Relaxed surfaces of YIr3B (Cm)

Miller indices refer to the conventional cell with roughly a = 9.3 Å, b = 5.4 Å, c = 18.1 Å, beta = 99.8°. A slab's termination, or an adsorbate's site, needn't be the most stable one. Unless it was free, the lattice is the bulk crystal's, which may come from another functional.

A (110) slab with H added as an adsorbate (B12HIr36Y12), relaxed in RPBE with the first 37 atoms held:
61
Lattice="5.468 0 0 -2.7271 18.101 0 0 0 24.5611" pbc="T T F"
Ir 2.716 3.834 6.604
Ir 2.686 7.178 6.566
Y -0.093 5.839 6.757
Ir 2.685 0.953 6.955
Y -0.049 2.433 7.037
Y 2.698 17.137 7.219
B 2.702 5.559 7.783
B 2.739 13.095 7.835
Ir 2.486 9.35 8.079
Ir 1.307 14.588 8.197
Ir -1.419 14.657 8.207
B 2.668 2.54 8.278
Ir 1.28 11.722 8.388
Ir -1.502 11.467 8.503
Ir 0.062 16.915 8.626
Ir 1.373 7.066 8.881
Ir 4.035 7.302 8.867
Ir 1.333 4.176 9.045
Ir 4.048 4.22 9.044
B -0.127 13.169 9.009
Ir 0.207 9.444 9.226
Ir 1.338 1.063 9.303
Ir 4.036 1.105 9.299
B -0.105 5.782 9.729
B 0.002 2.638 9.942
Y 2.726 16.498 10.323
Ir -0.035 14.825 10.468
Y 2.694 13.172 10.633
Ir -0.031 11.645 10.762
Y 2.713 9.601 10.935
Ir -0.035 7.501 11.126
Y 2.7 6.043 11.255
Ir -0.038 4.366 11.4
Y 2.695 2.816 11.541
Ir -0.039 1.315 11.694
Y -0.012 17.677 11.813
B 0.048 13.422 12.151
Ir -0.225 9.696 12.493
Ir -1.416 15.023 12.816
Ir 1.352 15.093 12.808
B 0.049 6.068 12.861
Ir 1.375 11.812 13.05
Ir -1.402 12.032 13.039
B -0.042 2.927 13.186
Ir 1.449 7.647 13.482
Ir 4.134 7.451 13.615
Ir 2.794 17.275 13.55
Ir 1.381 4.539 13.746
Ir 4.083 4.558 13.78
B 2.653 13.565 13.784
Ir 1.328 1.519 13.96
Ir 4.082 1.482 13.976
Ir 2.946 9.831 14.015
B 2.694 6.137 14.162
B 2.735 2.989 14.328
Y 0.045 17.026 14.917
Y 0.014 13.558 15.034
Y 0.228 9.852 15.138
Ir 2.691 15.099 15.185
Ir 2.699 12.189 15.383
H 2.694 13.718 16.43

A (110) slab with H added as an adsorbate (B12HIr36Y12), relaxed in RPBE with the first 36 atoms held:
61
Lattice="5.468 0 0 -2.7271 18.101 0 0 0 24.5611" pbc="T T F"
Ir 2.678 12.113 6.655
Y 0.235 9.883 6.819
Y 0.004 13.56 6.946
Ir 2.686 15.183 6.857
Y 0.043 17.005 7.154
B 2.73 2.987 7.738
B 2.688 6.137 7.922
Ir 1.32 1.517 8.103
Ir 4.072 1.475 8.092
Ir 2.908 9.816 8.066
B 2.666 13.584 8.14
Ir 1.373 4.54 8.313
Ir 4.075 4.553 8.284
Ir 4.142 7.445 8.462
Ir 1.439 7.652 8.567
Ir 2.796 17.271 8.57
B -0.049 2.924 8.872
Ir 1.369 11.84 8.993
Ir -1.427 12.068 9.005
Ir -1.394 14.989 9.209
Ir 1.354 15.035 9.204
B 0.044 6.046 9.262
Ir -0.262 9.746 9.408
B 0.048 13.422 9.91
Y -0.012 17.677 10.249
Ir -0.039 1.315 10.367
Y 2.695 2.816 10.52
Ir -0.038 4.366 10.661
Y 2.7 6.043 10.807
Ir -0.035 7.501 10.935
Y 2.713 9.601 11.126
Ir -0.031 11.645 11.3
Y 2.694 13.172 11.428
Ir -0.035 14.825 11.593
Y 2.726 16.498 11.738
B 0.002 2.638 12.119
B -0.073 5.773 12.366
Ir 1.375 1.092 12.739
Ir 4.036 1.126 12.777
Ir 4.05 4.191 12.997
B -0.081 13.192 13.037
Ir 1.343 4.188 13.059
Ir 0.034 9.471 13.074
Ir 1.372 7.128 13.179
Ir 4.021 7.219 13.193
Ir 0.001 16.931 13.404
Ir -1.473 11.613 13.606
Ir 1.323 11.722 13.674
B 2.664 2.553 13.873
Ir 2.546 9.406 13.89
Ir -1.4 14.649 13.864
Ir 1.308 14.629 13.863
B 2.676 5.615 14.246
B 2.705 13.167 14.291
Y 2.724 17.16 14.823
Y -0.048 2.457 15.038
Ir 2.632 0.892 15.098
Y -0.085 5.862 15.312
Ir 2.806 3.939 15.485
Ir 2.67 7.23 15.488
H 3.679 3.74 16.885

A (110) slab with H added as an adsorbate (B12HIr36Y12), relaxed in RPBE with the first 36 atoms held:
61
Lattice="5.468 0 0 -2.7271 18.101 0 0 0 24.5611" pbc="T T F"
Ir 2.678 12.113 6.655
Y 0.235 9.883 6.819
Y 0.004 13.56 6.946
Ir 2.686 15.183 6.857
Y 0.043 17.005 7.154
B 2.73 2.987 7.738
B 2.688 6.137 7.922
Ir 1.32 1.517 8.103
Ir 4.072 1.475 8.092
Ir 2.908 9.816 8.066
B 2.666 13.584 8.14
Ir 1.373 4.54 8.313
Ir 4.075 4.553 8.284
Ir 4.142 7.445 8.462
Ir 1.439 7.652 8.567
Ir 2.796 17.271 8.57
B -0.049 2.924 8.872
Ir 1.369 11.84 8.993
Ir -1.427 12.068 9.005
Ir -1.394 14.989 9.209
Ir 1.354 15.035 9.204
B 0.044 6.046 9.262
Ir -0.262 9.746 9.408
B 0.048 13.422 9.91
Y -0.012 17.677 10.249
Ir -0.039 1.315 10.367
Y 2.695 2.816 10.52
Ir -0.038 4.366 10.661
Y 2.7 6.043 10.807
Ir -0.035 7.501 10.935
Y 2.713 9.601 11.126
Ir -0.031 11.645 11.3
Y 2.694 13.172 11.428
Ir -0.035 14.825 11.593
Y 2.726 16.498 11.738
B 0.002 2.638 12.119
B -0.063 5.773 12.367
Ir 4.015 1.136 12.745
Ir 1.356 1.091 12.773
Ir 1.337 4.178 12.998
B -0.082 13.194 13.043
Ir 4.045 4.206 13.057
Ir 0.055 9.472 13.065
Ir 1.38 7.121 13.186
Ir 4.029 7.224 13.188
Ir 0.043 16.933 13.399
Ir -1.468 11.608 13.602
Ir 1.327 11.725 13.673
B 2.71 2.562 13.881
Ir 2.553 9.401 13.894
Ir 1.314 14.623 13.863
Ir -1.395 14.66 13.863
B 2.735 5.623 14.241
B 2.718 13.165 14.287
Y 2.682 17.162 14.824
Y -0.034 2.46 15.034
Ir 2.742 0.895 15.096
Y -0.035 5.862 15.315
Ir 2.596 3.961 15.49
Ir 2.709 7.227 15.493
H 1.726 3.777 16.892

A (110) slab with NH2 added as an adsorbate (B12H2Ir36NY12), relaxed in RPBE with the first 36 atoms held:
63
Lattice="5.468 0 0 -2.7271 18.101 0 0 0 24.5611" pbc="T T F"
Ir 2.678 12.113 6.655
Y 0.235 9.883 6.819
Y 0.004 13.56 6.946
Ir 2.686 15.183 6.857
Y 0.043 17.005 7.154
B 2.73 2.987 7.738
B 2.688 6.137 7.922
Ir 1.32 1.517 8.103
Ir 4.072 1.475 8.092
Ir 2.908 9.816 8.066
B 2.666 13.584 8.14
Ir 1.373 4.54 8.313
Ir 4.075 4.553 8.284
Ir 4.142 7.445 8.462
Ir 1.439 7.652 8.567
Ir 2.796 17.271 8.57
B -0.049 2.924 8.872
Ir 1.369 11.84 8.993
Ir -1.427 12.068 9.005
Ir -1.394 14.989 9.209
Ir 1.354 15.035 9.204
B 0.044 6.046 9.262
Ir -0.262 9.746 9.408
B 0.048 13.422 9.91
Y -0.012 17.677 10.249
Ir -0.039 1.315 10.367
Y 2.695 2.816 10.52
Ir -0.038 4.366 10.661
Y 2.7 6.043 10.807
Ir -0.035 7.501 10.935
Y 2.713 9.601 11.126
Ir -0.031 11.645 11.3
Y 2.694 13.172 11.428
Ir -0.035 14.825 11.593
Y 2.726 16.498 11.738
B 0.002 2.638 12.119
B -0.053 5.774 12.366
Ir 1.359 1.068 12.746
Ir 4.03 1.114 12.754
Ir 1.348 4.184 12.995
Ir 4.053 4.227 13.021
B -0.084 13.183 13.042
Ir 0.086 9.435 13.069
Ir 1.391 7.09 13.221
Ir 4.042 7.191 13.187
Ir 0.035 16.925 13.431
Ir -1.47 11.568 13.596
Ir 1.311 11.704 13.677
B 2.684 2.553 13.793
Ir 2.551 9.379 13.913
Ir -1.395 14.648 13.864
Ir 1.315 14.61 13.864
B 2.697 5.612 14.28
B 2.721 13.138 14.267
Y 2.702 17.162 14.826
Y -0.048 2.484 15.002
Ir 2.686 0.959 15.099
Ir 2.669 3.867 15.444
Y 0.029 5.981 15.485
Ir 2.845 7.23 15.531
N 4.196 7.124 17.16
H -1.041 8.062 17.501
H 3.826 6.611 17.965

A (110) slab with NH2 added as an adsorbate (B12H2Ir36NY12), relaxed in RPBE with the first 37 atoms held:
63
Lattice="5.468 0 0 -2.7271 18.101 0 0 0 24.5611" pbc="T T F"
Ir 2.716 3.834 6.604
Ir 2.686 7.178 6.566
Y -0.093 5.839 6.757
Ir 2.685 0.953 6.955
Y -0.049 2.433 7.037
Y 2.698 17.137 7.219
B 2.702 5.559 7.783
B 2.739 13.095 7.835
Ir 2.486 9.35 8.079
Ir 1.307 14.588 8.197
Ir -1.419 14.657 8.207
B 2.668 2.54 8.278
Ir 1.28 11.722 8.388
Ir -1.502 11.467 8.503
Ir 0.062 16.915 8.626
Ir 1.373 7.066 8.881
Ir 4.035 7.302 8.867
Ir 1.333 4.176 9.045
Ir 4.048 4.22 9.044
B -0.127 13.169 9.009
Ir 0.207 9.444 9.226
Ir 1.338 1.063 9.303
Ir 4.036 1.105 9.299
B -0.105 5.782 9.729
B 0.002 2.638 9.942
Y 2.726 16.498 10.323
Ir -0.035 14.825 10.468
Y 2.694 13.172 10.633
Ir -0.031 11.645 10.762
Y 2.713 9.601 10.935
Ir -0.035 7.501 11.126
Y 2.7 6.043 11.255
Ir -0.038 4.366 11.4
Y 2.695 2.816 11.541
Ir -0.039 1.315 11.694
Y -0.012 17.677 11.813
B 0.048 13.422 12.151
Ir -0.184 9.706 12.486
Ir 1.398 15.031 12.795
B 0.034 6.07 12.851
Ir -1.397 14.962 12.903
Ir -1.426 12.024 13.039
Ir 1.377 11.866 13.058
B -0.041 2.94 13.184
Ir 2.788 17.288 13.399
Ir 1.432 7.628 13.49
Ir 4.125 7.46 13.617
Ir 1.377 4.558 13.753
Ir 4.081 4.569 13.782
Ir 1.319 1.522 13.948
Ir 4.073 1.491 13.963
Ir 2.918 9.805 13.989
B 2.722 13.585 14.018
B 2.697 6.142 14.186
B 2.727 2.996 14.308
Y -0.015 13.534 15.044
Y 0.142 17.016 14.955
Y 0.163 9.86 15.135
Ir 2.609 15.315 15.19
Ir 2.732 12.017 15.392
N 1.497 16.241 16.796
H 2.072 16.996 17.185
H 1.277 15.642 17.595

A (110) slab with NH2 added as an adsorbate (B12H2Ir36NY12), relaxed in RPBE with the first 36 atoms held:
63
Lattice="5.468 0 0 -2.7271 18.101 0 0 0 24.5611" pbc="T T F"
Ir 2.678 12.113 6.655
Y 0.235 9.883 6.819
Y 0.004 13.56 6.946
Ir 2.686 15.183 6.857
Y 0.043 17.005 7.154
B 2.73 2.987 7.738
B 2.688 6.137 7.922
Ir 1.32 1.517 8.103
Ir 4.072 1.475 8.092
Ir 2.908 9.816 8.066
B 2.666 13.584 8.14
Ir 1.373 4.54 8.313
Ir 4.075 4.553 8.284
Ir 4.142 7.445 8.462
Ir 1.439 7.652 8.567
Ir 2.796 17.271 8.57
B -0.049 2.924 8.872
Ir 1.369 11.84 8.993
Ir -1.427 12.068 9.005
Ir -1.394 14.989 9.209
Ir 1.354 15.035 9.204
B 0.044 6.046 9.262
Ir -0.262 9.746 9.408
B 0.048 13.422 9.91
Y -0.012 17.677 10.249
Ir -0.039 1.315 10.367
Y 2.695 2.816 10.52
Ir -0.038 4.366 10.661
Y 2.7 6.043 10.807
Ir -0.035 7.501 10.935
Y 2.713 9.601 11.126
Ir -0.031 11.645 11.3
Y 2.694 13.172 11.428
Ir -0.035 14.825 11.593
Y 2.726 16.498 11.738
B 0.002 2.638 12.119
B -0.064 5.771 12.363
Ir 4.012 1.133 12.734
Ir 1.352 1.098 12.773
Ir 1.337 4.172 13
B -0.079 13.194 13.047
Ir 4.05 4.203 13.053
Ir 0.058 9.473 13.058
Ir 1.371 7.115 13.191
Ir 4.026 7.23 13.181
Ir 0.037 16.935 13.41
Ir -1.467 11.606 13.601
Ir 1.333 11.723 13.672
B 2.708 2.563 13.882
Ir 2.544 9.393 13.902
Ir 1.317 14.626 13.862
Ir -1.392 14.657 13.865
B 2.742 5.631 14.203
B 2.719 13.166 14.288
Y 2.69 17.176 14.826
Y -0.084 2.485 15.047
Ir 2.731 0.892 15.09
Y -0.075 5.824 15.326
Ir 2.628 3.994 15.47
Ir 2.712 7.208 15.496
N 1.034 3.924 16.897
H 1.04 3.066 17.467
H 1.17 4.651 17.609

A (110) slab with NH2 added as an adsorbate (B12H2Ir36NY12), relaxed in RPBE with the first 36 atoms held:
63
Lattice="5.468 0 0 -2.7271 18.101 0 0 0 24.5611" pbc="T T F"
Ir 2.678 12.113 6.655
Y 0.235 9.883 6.819
Y 0.004 13.56 6.946
Ir 2.686 15.183 6.857
Y 0.043 17.005 7.154
B 2.73 2.987 7.738
B 2.688 6.137 7.922
Ir 1.32 1.517 8.103
Ir 4.072 1.475 8.092
Ir 2.908 9.816 8.066
B 2.666 13.584 8.14
Ir 1.373 4.54 8.313
Ir 4.075 4.553 8.284
Ir 4.142 7.445 8.462
Ir 1.439 7.652 8.567
Ir 2.796 17.271 8.57
B -0.049 2.924 8.872
Ir 1.369 11.84 8.993
Ir -1.427 12.068 9.005
Ir -1.394 14.989 9.209
Ir 1.354 15.035 9.204
B 0.044 6.046 9.262
Ir -0.262 9.746 9.408
B 0.048 13.422 9.91
Y -0.012 17.677 10.249
Ir -0.039 1.315 10.367
Y 2.695 2.816 10.52
Ir -0.038 4.366 10.661
Y 2.7 6.043 10.807
Ir -0.035 7.501 10.935
Y 2.713 9.601 11.126
Ir -0.031 11.645 11.3
Y 2.694 13.172 11.428
Ir -0.035 14.825 11.593
Y 2.726 16.498 11.738
B 0.002 2.638 12.119
B -0.065 5.766 12.365
Ir 1.37 1.092 12.742
Ir 4.029 1.119 12.749
B -0.074 13.197 13.035
Ir 1.346 4.186 13.053
Ir 4.044 4.198 13.053
Ir 0.039 9.484 13.077
Ir 1.377 7.137 13.172
Ir 4.023 7.226 13.176
Ir 0.007 16.931 13.409
Ir -1.466 11.625 13.61
Ir 1.33 11.726 13.673
B 2.693 2.544 13.878
Ir 2.56 9.413 13.885
Ir -1.394 14.645 13.867
Ir 1.315 14.628 13.867
B 2.702 5.629 14.22
B 2.71 13.168 14.304
Y 2.7 17.148 14.832
Y -0.042 2.422 14.978
Ir 2.688 0.866 15.082
Y -0.062 5.904 15.267
Ir 2.701 3.964 15.523
Ir 2.692 7.228 15.484
N 2.66 3.755 17.474
H 2.636 2.857 17.951
H 2.668 4.533 18.129
